Relaxed structures: bilayer Bi2Te2S

The layers stand free in vacuum.

One layer alone (2 Bi, 1 S and 2 Te atoms), relaxed in r2SCAN+rVV10:
5
Lattice="4.2494 0 0 -2.1247 3.6801 0 0 0 32.4" pbc="T T F"
Te 2.125 1.227 17.778
Bi 0 0 19.551
S 0 2.453 21.292
Bi 2.125 1.227 23.033
Te 0 0 24.805
